Relaxed point defects in Bi4As2Se3 (P-3m1)

Each is one defect in a periodic cell, named by the atoms that it adds and removes. Nearby atoms may have rearranged, and its site needn't be the most stable one. Unless it was free, the lattice is the bulk crystal's, which may come from another functional.

One interstitial Al atom (AlAs14Bi28Se21, charge +3), relaxed in r2SCAN+rVV10:
64
Lattice="8.3473 7.2289 0 -2.0868 10.8434 0 0 0 16.6988" pbc="T T T"
Se 2.086 3.605 0.013
Se -0.018 7.209 0.015
Se 4.169 7.184 0.021
Se 8.334 7.223 0.024
Se 2.074 10.805 0.042
Se 6.238 10.815 0.014
Se 4.164 14.42 0.017
Bi 2.088 6.031 1.847
Bi 6.25 6.036 1.843
Bi 6.256 13.258 1.801
Bi -0.032 2.33 1.874
Bi 4.161 9.62 1.851
Bi 0.1 9.671 1.864
Bi 2.025 13.326 1.856
As 0.007 4.82 3.496
As 4.186 4.81 3.473
As 2.1 8.404 3.493
As 6.265 8.401 3.476
As 0.005 12.033 3.468
As 4.182 12.032 3.467
As 6.265 15.613 3.485
Bi 2.148 3.714 5.293
Bi 0.029 7.039 5.302
Bi 8.299 7.236 5.285
Bi 2.134 10.797 5.3
Bi 6.084 10.95 5.275
Bi 4.353 14.608 5.288
Bi 4.192 7.256 5.485
Se 6.268 13.229 6.912
Se 0.143 2.322 6.979
Se 2.114 5.994 6.961
Se 6.314 6.03 6.951
Se 4.187 9.657 6.952
Se 0.019 9.765 7.007
Se 1.97 13.147 7.015
Al 0.001 12.035 7.766
Se 4.14 4.848 9.679
Se -0.008 4.855 9.67
Se 2.09 8.439 9.679
Se 6.221 8.408 9.683
Se 4.171 12.019 9.685
Se 6.204 15.651 9.67
Se -0.048 12.058 10.102
Bi -0.013 7.298 11.174
Bi 4.172 7.255 11.227
Bi 6.314 10.861 11.177
Bi 4.149 14.436 11.187
Bi 2.103 3.855 11.304
Bi 8.143 7.131 11.323
Bi 2.256 10.767 11.321
As -0.024 2.398 13.188
As 6.215 5.995 13.225
As 2.044 6.054 13.231
As -0.013 9.632 13.189
As 4.187 9.632 13.217
As 2.072 13.253 13.178
As 6.242 13.257 13.159
Bi 0.007 12.067 14.696
Bi 4.202 12.104 14.739
Bi -0.027 4.831 14.754
Bi 4.126 4.812 14.795
Bi 6.317 8.432 14.794
Bi 2.099 8.507 14.788
Bi 6.285 15.653 14.75
